Relaxed structures: amorphous Si46Mg25Al23B6 oxynitride with 30% N

A learned potential made each cell by melting and quenching, and DFT then relaxed it at 0 K.

A cell of the glass, with its volume free (Al10B3Mg10N17O40Si18), relaxed in r2SCAN+rVV10:
98
Lattice="10.5081 0 0 0 10.5081 0 0 0 10.5081" pbc="T T T"
Si 9.646 5.156 0.2
O 10.059 8.763 0.214
O 6.887 1.48 0.308
Si 5.343 2.007 0.521
O 6.648 9.36 0.54
O 2.758 4.906 0.696
Mg 3.956 9.722 0.742
O 10.251 3.731 0.782
N 0.367 6.199 0.808
O 2.176 0.189 0.87
N 5.285 3.605 0.912
O 8.224 5.422 0.975
Si 6.834 0.221 1.386
Si 10.358 7.688 1.441
B 9.725 2.737 1.58
O 8.562 7.666 1.697
O 5.167 0.767 1.774
O 2.661 2.623 1.805
Si 1.693 1.339 1.914
B 7.96 6.405 1.945
Al 3.818 4.078 1.952
Mg 1.28 4.352 1.959
N 0.046 1.725 2.106
O 8.474 2.818 2.149
Mg 6.985 4.044 2.085
O 4.579 6.485 2.131
N 7.972 0.053 2.566
O 3.963 9.051 2.642
N 0.172 8.474 2.851
N 7.248 6.011 3.025
Si 3.835 7.552 3.202
Al 9.031 9.181 3.161
Al 9.025 1.449 3.29
Si 5.657 5.948 3.303
O 2.029 0.713 3.427
O 2.881 4.565 3.385
O 5.308 4.355 3.463
Mg 4.039 0.312 3.61
N 2.337 7.082 3.747
O 0.516 4.698 3.888
Si 1.944 5.513 4.334
N 9.849 0.142 4.427
O 5.048 7.094 4.374
Al 1.066 8.181 4.422
Si 0.976 0.531 4.716
O 9.052 2.637 4.743
O 8.493 8.474 4.769
Al 0.05 3.525 5.163
Mg 4.083 4.243 5.156
O 3.683 2.354 5.29
O 1.668 9.674 5.283
O 4.619 10.227 5.341
Si 8.708 9.98 5.545
N 7.363 0.485 5.691
N 1.19 1.941 5.725
N 2.401 5.294 5.923
N 0.395 7.203 5.882
B 2.696 1.961 6.088
Mg 6.212 7.016 6.097
Al 8.186 2.095 6.219
O 5.439 5.137 6.267
Si 9.28 7.601 6.266
Si 5.919 10.328 6.305
O 10.131 4.286 6.63
Mg 3.115 9.695 6.583
Si 1.765 6.585 6.844
N 8.091 6.6 6.767
O 7.101 3.156 6.942
O 6.097 8.838 6.939
N 9.349 9.258 6.925
N 2.836 1.33 7.432
O 9.391 1.405 7.381
Si 6.008 4.183 7.42
N 2.769 7.894 7.372
O 5.488 0.723 7.644
Al 0.915 1.685 7.728
O 4.74 3.306 8.14
Si 0.109 4.511 8.13
Si 9.428 10.422 8.139
Si 4.315 1.701 8.227
O 1.238 5.808 8.339
Al 7.922 6.108 8.486
O 0.864 3.171 8.627
O 0.473 0.169 8.666
O 6.434 5.097 8.705
Si 3.391 7.848 8.922
Mg 6.325 9.082 8.89
N 9.338 5.062 9.096
O 8.312 10.1 9.25
O 3.741 6.315 9.334
O 4.411 9.017 9.4
O 7.563 7.519 9.466
Mg 4.765 4.794 9.829
O 4.343 1.423 9.858
O 2.182 7.995 10.114
Mg 1.14 9.666 10.146
Al 2.034 6.149 10.194
Al 8.281 8.731 10.464

A cell of the glass, with its volume free (Al9B3Mg10N18O41Si20), relaxed in r2SCAN+rVV10:
101
Lattice="10.6548 0 0 0 10.6548 0 0 0 10.6548" pbc="T T T"
N 3.483 7.5 0.153
O 2.182 4.255 0.422
O 6.086 3.22 0.522
O 4.708 10.542 0.486
O 2.178 1.64 0.608
O 5.26 5.805 0.571
Si 6.542 4.781 0.856
O 7.805 7.682 0.988
O 1.534 9.399 1.016
Mg 2.971 0.002 1.333
Si 9.898 2.804 1.279
Al 8.994 10.2 1.298
O 9.698 1.158 1.401
Si 2.159 3.056 1.539
Si 4.459 7.049 1.463
O 8.638 3.498 2.034
N 0.624 2.981 2.341
Si 7.164 8.159 2.333
Si 0.912 8.85 2.38
N 7.527 9.92 2.434
Mg 5.44 10.282 2.356
O 1.038 7.244 2.546
N 5.444 8.052 2.491
O 10.058 9.38 2.498
N 3.466 3.152 2.623
N 6.384 4.831 2.552
N 3.536 6.107 2.576
O 3.788 0.476 3.032
Al 4.573 4.605 2.958
Si 7.754 4.148 3.238
Mg 0.11 0.948 3.27
B 7.617 0.246 3.531
Si 2.132 6.419 3.477
O 1.667 9.687 3.584
O 8.005 7.579 3.723
Si 3.422 1.858 3.775
O 8.719 5.296 3.903
O 6.332 0.608 3.989
N 8.851 0.673 4.128
Al 0.827 3.412 4.165
O 1.413 5.113 4.233
Mg 9.058 9.268 4.308
O 1.879 1.914 4.372
N 7.385 2.991 4.373
Mg 4.707 7.172 4.433
B 8.453 6.472 4.505
O 4.575 5.046 4.712
N 2.57 7.417 4.837
Si 6.244 1.921 5.049
N 4.568 2.317 5.029
Si 8.635 2.069 5.147
O 10.081 2.828 5.117
Si 1.734 8.895 5.071
O 0.086 8.748 5.219
Si 4.23 3.856 5.719
N 8.69 6.654 5.945
O 5.893 7.335 5.949
Mg 1.898 5.879 6.14
O 8.14 9.061 6.051
O 2.279 9.831 6.245
N 7.345 1.576 6.346
O 2.685 4.023 6.353
Si 7.311 7.773 6.575
Al 9.853 8.051 6.56
O 7.4 4.808 6.733
B 8.542 5.427 6.909
O 0.549 6.93 7.064
O 4.928 3.948 7.155
Mg 5.918 5.757 7.517
Al 3.341 3.548 8.007
Al 2.086 9.871 7.961
Si 7.377 1.522 8.059
N 9.444 5.198 8.055
O 7.266 7.364 8.145
O 9.695 8.805 8.089
O 8.717 0.671 8.4
Si 0.142 6.144 8.441
O 4.335 6.358 8.534
O 2.504 8.3 8.598
O 1.921 2.746 8.712
O 1.547 5.268 8.716
N 7.358 3.03 8.848
N 0.718 -0.001 8.901
O 3.269 0.297 8.936
Si 9.755 10.188 8.913
N 5.874 1.097 8.962
O 5.022 9.036 8.952
Si 3.965 7.799 9.194
Al 8.667 4.149 9.412
O 4.363 3.484 9.458
Si 4.814 10.559 9.519
Al 1.827 1.228 9.566
Si 5.878 2.745 9.62
Al 1.032 3.921 9.744
O 10.556 6.969 9.818
Mg 8.483 7.548 9.824
Mg 3.651 5.32 10.193
Mg 1.494 7.986 10.326
O 9.137 9.636 10.338
N 10.1 3.392 10.362
O 7.729 5.216 10.508

A cell of the glass, with its volume free (Al10B3Mg10N17O40Si18), relaxed in r2SCAN+rVV10:
98
Lattice="10.5277 0 0 0 10.5277 0 0 0 10.5277" pbc="T T T"
Si 5.439 1.309 0.167
O 2.678 6.231 0.156
N 5.376 6.372 0.231
N 5.436 10.031 0.275
O 8.421 10.126 0.349
N 3.752 1.32 0.649
Mg 1.817 8.046 0.577
Al 2.72 2.794 0.654
O 8.137 6.648 0.712
Si 8.37 5.018 0.835
O 3.815 4.122 0.927
Mg 6.255 8.162 0.9
Si 3.893 10.178 0.975
Si 4.058 5.734 1.066
N 6.572 1.979 1.301
Si 0.283 1.142 1.403
O 0.287 7.177 1.506
Al 7.816 0.646 1.582
N 9.861 4.822 1.663
N 3.139 8.982 1.727
N 1.281 2.473 1.77
B 0.425 5.872 1.787
O 7.263 4.488 1.921
O 9.339 1.51 2.126
O 0.604 10.223 2.133
Mg 8.988 7.424 2.296
N 1.502 5.167 2.44
Si 0.549 3.764 2.494
Si 6.686 3.049 2.597
N 4.076 6.196 2.768
O 6.972 0.02 3.025
N 6.694 7.776 3.042
O 8.978 9.101 3.251
O 5.24 3.17 3.447
Si 10.395 9.879 3.527
Si 2.654 5.613 3.591
Mg 2.777 8.9 3.645
Mg 8.818 4.747 3.716
Si 5.38 6.918 3.793
Si 7.353 9.18 3.755
N 7.774 2.956 3.955
O 10.417 3.479 3.955
O 9.656 6.514 4.075
Al 9.413 2.03 4.226
O 0.758 8.711 4.188
O 10.317 0.583 4.485
O 1.877 6.672 4.543
N 3.135 4.406 4.642
Si 4.862 4.25 4.693
O 4.48 8.006 4.658
O 3.695 10.38 4.665
Mg 4.621 1.494 4.786
N 5.913 5.592 4.809
Si 0.388 7.235 4.825
O 7.426 9.319 5.387
O 6.327 1.172 5.676
Al 7.355 2.571 5.706
Si 4.02 9.207 5.801
B 3.127 3.692 5.919
O 8.954 1.931 6.045
N 4.503 3.206 6.076
O 2.615 8.69 6.317
O 0.073 7.354 6.399
Mg 7.064 5.635 6.512
Si 6.6 10.282 6.471
O 2.095 3.532 6.82
N 5.176 9.6 6.907
O 7.176 3.733 7.046
O 9.249 5.268 7.267
Al 9.253 1.21 7.637
Si 10.286 6.465 7.72
N 7.48 0.188 7.896
O 1.831 1.141 8.045
O 10.343 2.831 8.037
Mg 5.245 3.382 7.963
Mg 2.44 7.916 7.997
Si 1.444 2.683 8.069
Al 8.715 3.803 8.221
O 1.266 6.079 8.303
O 6.535 6.121 8.311
O 9.927 10.247 8.322
O 4.149 5.004 8.609
O 4.265 7.607 8.598
B 7.038 1.406 8.653
O 8.211 2.168 8.828
O 9.418 7.332 8.777
Mg 5.391 9.243 8.851
N 5.765 1.796 9.102
Si 5.074 6.317 9.1
Al 1.005 10.478 9.053
Al 8.434 9.597 9.212
Al 2.477 5.178 9.27
Al 7.867 6.735 9.42
O 7.152 8.358 9.42
O 1.728 8.976 9.416
O 2.022 3.451 9.471
O 8.354 4.742 9.749
O 0.488 0.93 10.383
